Relaxed structures: amorphous Al60Si40 oxynitride with 17% N

A learned potential made each cell by melting and quenching, and set its density. DFT then relaxed only the atoms.

A cell of the glass (Al18N8O39Si12), relaxed in r2SCAN:
77
Lattice="9.7856 0 0 0 9.7856 0 0 0 9.7856" pbc="T T T"
Al 9.027 1.067 0.189
N 7.805 6.682 0.485
O 0.858 6.917 0.633
Al 6.945 5.029 0.735
Si 2.412 6.539 0.743
O 8.888 9.29 0.746
Si 3.502 2.819 0.948
O 1.948 3.181 0.9
O 3.382 7.798 1.008
N 5.966 8.646 1.119
O 6.418 1.703 1.2
O 3.842 1.296 1.313
O 9.017 2.165 1.622
Al 7.804 8.279 1.556
Al 5.26 0.591 2.01
Si 4.703 7.869 1.974
Al 0.756 2.97 2.136
O 4.261 3.758 2.113
O 2.592 5.707 2.155
O 7.272 4.184 2.285
Al 7.416 2.381 2.516
N 5.104 6.415 2.692
O 0.181 4.543 2.946
Si 4.12 5.056 3.075
O 4.457 9.047 3.129
O 8.183 8.324 3.251
O 1.554 2.273 3.428
Al 1.487 5.531 3.512
O 6.113 1.467 3.581
Al 8.346 4.567 3.669
O 0.747 7.035 4.038
O 8.274 2.855 4.265
Al 6.081 6.303 4.291
O 5.245 4.697 4.393
O 2.93 4.942 4.363
Si 8.841 7.423 4.409
N 7.877 6.048 4.539
O 2.294 9.667 4.735
Al 1.835 1.626 4.931
Al 3.963 8.839 4.857
Si 5.945 1.483 5.216
O 5.231 7.473 5.305
Al 1.371 8.272 5.29
Al 4.108 4.012 5.611
O 4.739 0.435 5.674
Si 8.654 2.272 5.808
N 9.384 8.307 5.764
O 3.019 2.624 5.868
N 7.377 1.071 6.046
O 2.877 7.65 5.966
N 0.406 1.627 6.084
O 5.384 2.769 6.064
O 8.476 3.515 6.82
Al 4.315 6.993 6.763
Al 4.002 1.592 7.066
O 4.274 5.171 7.122
Si 9.056 8.39 7.391
Si 6.962 0.514 7.608
Si 0.942 1.174 7.632
O 2.523 0.954 7.763
O 7.459 8.743 7.821
O 0.216 9.538 8.042
O 5.46 1.02 8.104
O 9.392 6.991 8.083
O 5.002 7.734 8.106
Al 8.802 3.511 8.516
O 7.699 1.382 8.773
O 0.245 2.12 8.826
Si 4.275 4.884 8.813
N 4.356 3.234 9.221
O 7.199 3.729 9.334
O 2.911 5.655 9.27
Al 6.065 2.324 9.352
O 9.573 4.779 9.392
Al 6.139 7.497 9.355
O 5.491 5.696 9.62
Si 9.358 6.349 9.567

A cell of the glass (Al18N8O39Si12), relaxed in r2SCAN:
77
Lattice="9.7856 0 0 0 9.7856 0 0 0 9.7856" pbc="T T T"
O 9.733 3.994 0.122
O 2.677 1.246 0.323
O 7.51 2.338 0.469
O 4.994 5.492 0.814
N 1.209 6.454 0.816
Al 3.686 9.674 0.772
O 0.115 0.903 0.958
Al 9.092 2.531 1.034
Al 9.124 6.646 1.198
O 3.813 8.168 1.7
O 8.577 8.243 1.822
Al 2.356 7.264 2.111
Al 9.664 9.546 2.341
Si 5.03 5.822 2.397
O 8.151 5.877 2.416
O 4.333 0.614 2.483
O 8.92 3.2 2.761
O 5.799 7.226 2.774
O 3.437 5.88 2.895
N 1.345 8.63 2.98
Al 7.545 4.401 3.123
O 6.351 2.092 3.179
O 5.855 4.699 3.165
Al 7.492 7.646 3.154
Al 4.813 8.748 3.195
O 3.693 3.095 3.336
O 8.778 0.699 3.473
Si 4.707 1.881 3.473
O 1.209 4.472 3.486
O 6.56 9.302 3.778
Si 7.306 1.004 4.007
Al 2.882 4.494 3.976
Si 0.059 3.595 4.154
Si 2.147 9.033 4.375
N 3.627 8.357 4.552
O 8.274 7.326 4.651
N 8.388 4.46 4.887
O 4.69 1.281 4.972
O 0.698 2.69 5.306
O 7.546 1.865 5.418
O 1.6 0.17 5.534
O 0.687 6.134 5.523
Si 8.843 6.112 5.471
N 3.097 4.893 5.805
O 5.252 6.519 6
Si 7.43 3.398 6.062
N 5.756 3.732 6.168
Al 4.065 7.785 6.211
Al 1.612 1.675 6.418
Al 4.908 2.105 6.468
Si 4.735 5.071 6.47
Si 1.867 5.776 6.603
O 8.361 6.286 7.02
O 3.26 2.214 7.125
O 2.54 7.221 7.117
O 4.51 9.01 7.326
O 8.203 3.611 7.464
O 6.024 1.307 7.694
O 1.13 1.607 8.129
O 4.543 5.262 8.098
N 0.98 5.53 8.097
Al 8.381 7.642 8.234
O 7.051 8.667 8.167
Si 5.73 9.513 8.159
Al 8.903 4.96 8.306
O 0.106 8.516 8.551
Al 1.543 7.442 8.723
Al 2.765 2.422 8.86
Al 1.148 0.309 9.349
O 4.848 2.999 9.394
O 8.368 6.303 9.429
Al 6.128 1.872 9.451
Si 4.303 4.527 9.504
O 2.392 8.776 9.482
O 5.315 0.194 9.718
N 2.696 4.071 9.722
Si 1.316 4.952 9.723

A cell of the glass (Al18N8O39Si12), relaxed in r2SCAN:
77
Lattice="9.7856 0 0 0 9.7856 0 0 0 9.7856" pbc="T T T"
O 3.727 1.9 0.036
O 1.059 9.159 0.022
N 1.062 2.533 0.067
O 3.755 9.004 0.299
Al 6.484 4.363 0.366
Al 9.102 2.184 0.531
Al 5.321 8.099 0.877
Si 2.531 2.438 0.991
O 4.524 6.402 1.274
O 6.979 8.223 1.351
O 3.03 3.854 1.655
Al 0.839 9.384 1.725
Si 3.246 9.421 1.857
O 5.8 4.064 1.972
N 2.36 1.108 2.151
O 8.947 2.511 2.217
O 2.152 8.367 2.317
Al 4.119 5.036 2.364
O 4.74 9.182 2.491
Si 7.946 8.328 2.636
N 9.093 9.619 2.718
O 8.603 6.884 2.895
O 6.88 1.399 3.189
Si 8.57 1.38 3.293
Al 5.939 2.918 3.33
Al 5.595 0.229 3.831
O 4.635 1.842 3.809
Al 2.855 1.669 3.924
O 1.486 6.555 3.98
O 6.941 8.694 3.951
N 4.124 5.594 4.109
Al 9.587 6.408 4.226
O 2.083 3.091 4.35
O 6.52 4.034 4.596
N 8.79 2.01 4.871
O 9.418 4.752 4.859
Si 2.769 6.276 4.876
O 2.862 0.279 4.988
Al 8.089 3.7 5.339
Al 5.433 5.29 5.357
Al 1.106 3.849 5.467
O 8.86 7.51 5.503
Al 6.937 8.212 5.647
O 5.295 9.301 5.582
O 3.269 7.556 5.79
Si 3.656 9.116 5.972
O 1.992 5.349 6.103
O 6.341 6.651 6.218
Si 9.35 1.488 6.384
O 0.196 9.776 6.394
O 4.646 4.737 6.761
Si 9.402 8.34 6.81
N 0.664 2.676 6.9
O 7.767 4.179 6.986
O 7.967 1.357 7.281
O 4.627 2.164 7.437
O 0.848 7.613 7.55
N 7.807 8.518 7.549
O 3.357 9.423 7.598
Al 1.515 5.96 7.726
Si 4.252 3.644 7.83
Al 6.758 6.989 7.978
O 2.687 3.978 8.218
Si 7.533 0.298 8.45
Si 1.162 3.344 8.387
Si 8.426 4.544 8.386
N 0.27 4.85 8.447
Al 4.385 0.849 8.606
O 2.726 6.7 8.783
Al 2.286 8.475 8.839
O 5.987 0.241 8.861
O 5.38 7.329 8.938
O 7.399 5.693 9.046
O 4.985 4.419 9.184
Al 4.222 6.068 9.354
O 7.934 3.445 9.597
O 8.42 0.704 9.715

A cell of the glass (Al18N8O39Si12), relaxed in r2SCAN:
77
Lattice="9.7856 0 0 0 9.7856 0 0 0 9.7856" pbc="T T T"
O 7.499 4.33 0.208
O 5.502 2.514 0.31
O 3.271 0.471 0.44
Al 9.705 9.728 0.544
Al 7.399 7.966 0.705
N 1.103 8.322 0.723
O 0.876 1.41 0.777
Al 8.901 5.287 0.775
O 4.176 8.024 0.988
Al 6.224 3.683 1.363
O 6.518 6.794 1.507
Al 2.667 8.867 1.45
O 8.236 9.328 1.535
O 2.54 4.685 1.559
Al 4.908 6.672 1.986
O 4.927 4.746 2.161
O 7.058 2.797 2.533
O 9.042 5.477 2.468
Si 3.466 4.026 2.695
O 3.791 2.447 2.816
O 2.682 9.479 3.127
Al 8.253 9.278 3.34
O 4.292 6.92 3.582
Si 9.272 6.502 3.677
O 0.953 7.164 3.692
O 0.071 0.112 3.772
Al 3.326 1.159 3.905
Si 7.247 2.409 4.048
N 8.045 7.638 3.996
O 7.076 0.675 4.112
O 2.679 4.44 4.093
Al 1.458 8.705 4.267
N 8.783 2.868 4.585
O 1.973 2.034 4.722
Al 0.226 1.532 4.776
O 6.075 2.862 5.037
O 9.002 5.64 5.113
Si 4.68 6.858 5.125
O 4.289 0.673 5.343
Si 2.326 3.545 5.429
O 5.713 8.126 5.428
Al 5.961 0.123 5.466
O 5.868 5.698 5.522
Al 7.325 6.975 5.537
Si 9.062 4.115 5.715
N 1.907 9.109 5.94
Al 5.413 4.009 6.136
O 3.477 6.549 6.109
O 3.688 3.551 6.265
O 9.594 0.997 6.412
N 0.84 3.6 6.397
O 7.896 4.308 6.833
Al 3.232 0.243 6.87
O 6.855 0.374 6.93
O 7.804 7.68 7.074
Al 0.685 9.308 7.286
Si 0.403 2.181 7.434
Al 2.845 7.091 7.623
O 5.71 3.543 7.868
O 3.747 8.588 7.943
Si 7.503 9.046 7.868
N 1.667 1.105 8.019
O 1.083 7.552 7.97
O 4.46 1.137 8.117
Al 7.552 3.572 8.367
O 9.007 2.574 8.453
O 8.973 9.44 8.592
Si 4.592 2.641 8.779
O 3.18 5.847 8.861
O 6.443 8.844 9.189
N 2.957 3.123 9.279
Al 4.587 9.278 9.318
Si 0.586 7.059 9.495
Si 2.178 1.583 9.602
N 0.729 5.342 9.637
Si 2.335 4.739 9.708
O 8.696 6.979 9.783

A cell of the glass (Al18N8O39Si12), relaxed in r2SCAN:
77
Lattice="9.7856 0 0 0 9.7856 0 0 0 9.7856" pbc="T T T"
O 0.365 3.745 0.059
Si 3.166 7.983 0.329
O 9.604 1.267 0.556
N 4.807 8.268 0.635
O 1.953 8.894 0.952
N 7.209 9.472 1.056
Si 0.545 2.612 1.243
O 9.445 7.713 1.175
O 4.627 1.159 1.298
O 2.076 2.003 1.279
O 2.812 6.589 1.253
Si 7.839 7.858 1.314
Al 4.143 5.381 1.527
Si 5.527 9.557 1.494
Al 1.156 7.156 2.034
Si 3.484 2.023 2.059
O 3.893 3.648 2.082
O 0.681 5.499 2.271
N 7.183 7.324 2.745
O 7.933 4.757 2.845
N 0.08 2.928 2.866
O 5.29 5.443 3.003
Si 9.545 4.614 3.221
O 5.567 9.513 3.169
Si 6.89 5.822 3.488
O 1.565 7.966 3.523
O 3.411 1.582 3.635
Al 4.552 3.938 3.769
O 7.85 0.787 3.894
O 5.932 2.912 3.942
Al 7.389 8.769 3.868
Al 9.459 1.72 4.249
O 8.952 8.135 4.592
Si 6.994 2.003 4.673
O 3.239 4.353 4.728
O 0.002 5.163 4.748
Si 0.771 8.574 4.768
Al 5.094 9.599 4.84
N 0.876 0.488 4.895
Al 2.571 1.067 5.118
N 7.115 5.789 5.222
O 6.294 8.407 5.236
O 8.277 2.716 5.317
Al 9 6.534 5.518
O 6.057 1.164 5.787
O 3.624 9.471 5.754
O 1.017 7.482 6.074
Al 2.432 4.119 6.21
O 2.844 2.323 6.369
Al 6.514 7.167 6.479
Al 7.109 4.567 6.753
O 8.249 7.176 7.048
O 5.846 3.33 7.205
O 0.996 3.969 7.171
O 3.156 5.49 7.167
Si 5.962 1.69 7.455
Al 1.962 6.793 7.464
O 5.941 5.766 7.56
Al 4.088 9.075 7.571
O 5.593 8.152 7.696
N 4.549 1 8.009
Si 3.162 1.968 8.006
O 8.361 4.455 7.95
Al 4.543 4.716 8.134
O 7.29 1.32 8.257
Si 0.11 4.467 8.392
N 2.866 8.013 8.436
O 1.922 1.089 8.479
O 0.531 6.152 8.51
Al 8.958 7.38 8.647
O 3.511 3.388 8.664
O 9.372 9.116 8.789
Al 5.711 7.076 9.156
Al 8.165 0.517 9.511
Al 1.046 0.09 9.564
O 4.874 5.541 9.733
O 7.45 7.059 9.656

A cell of the glass (Al18N8O39Si12), relaxed in r2SCAN:
77
Lattice="9.7856 0 0 0 9.7856 0 0 0 9.7856" pbc="T T T"
O 4.164 3.928 0.303
O 7.843 9.551 0.348
O 9.241 5.471 0.392
Si 6.456 0.657 0.577
N 6.612 2.366 0.578
Al 9.542 0.067 0.719
Si 2.136 8.203 0.686
Si 0.301 4.107 0.994
N 2.865 6.661 0.952
O 0.621 8.352 1.089
O 3.132 9.506 1.077
Al 7.76 6.264 1.205
O 8.908 3.389 1.825
Al 3.396 3.659 1.786
Si 7.277 3.257 1.889
O 6.872 4.925 1.966
O 5.758 0.14 2.125
O 1.586 4.431 2.101
O 9.351 0.892 2.229
O 3.459 2.113 2.433
O 4.98 7.275 2.441
Al 3.924 0.516 2.481
Si 3.643 6.426 2.501
O 7.8 7.554 2.504
Al 6.241 8.337 2.83
O 4.237 4.869 2.892
O 6.571 2.944 3.314
O 9.664 5.891 3.424
Si 1.365 5.328 3.6
Al 5.961 4.558 3.685
N 2.438 6.681 3.71
Al 9.115 7.497 3.728
O 0.492 8.857 3.749
Si 9.62 0.652 3.776
O 3.493 9.383 3.93
O 0.962 1.643 4.376
Al 2.072 8.331 4.647
O 6.046 8.261 4.602
O 8.265 0.635 4.652
O 1.548 4.195 4.724
Al 4.687 9.126 5.24
N 6.539 5.214 5.32
Si 1.639 2.713 5.396
O 8.476 7.564 5.362
O 3.238 2.342 5.547
Al 6.829 6.994 5.652
O 5.334 0.816 5.966
Al 7.278 1.124 6.039
O 3.532 8.337 6.232
N 1.094 8.77 6.227
O 7.425 2.782 6.425
Si 7.316 4.354 6.659
Al 9.163 8.569 6.711
Si 4.099 1.704 6.766
O 0.983 2.655 6.848
O 8.682 5.091 7.135
Si 2.364 8.976 7.249
O 7.84 9.689 7.185
O 6.358 7.448 7.274
O 4.846 2.665 7.727
N 2.991 0.779 7.771
O 6.461 4.58 8.172
O 8.928 7.655 8.225
O 4.179 5.986 8.286
Al 1.271 2.008 8.414
O 1.485 5.803 8.393
Al 9.542 5.994 8.351
Al 5.85 6.226 8.424
Al 7.192 8.581 8.577
N 2.632 8.18 8.777
Si 2.839 6.4 8.986
O 0.541 0.648 9.107
N 5.622 9.666 9.139
Al 5.485 3.348 9.152
Al 3.877 9.63 9.164
O 1.038 3.272 9.652
O 6.796 6.973 9.722
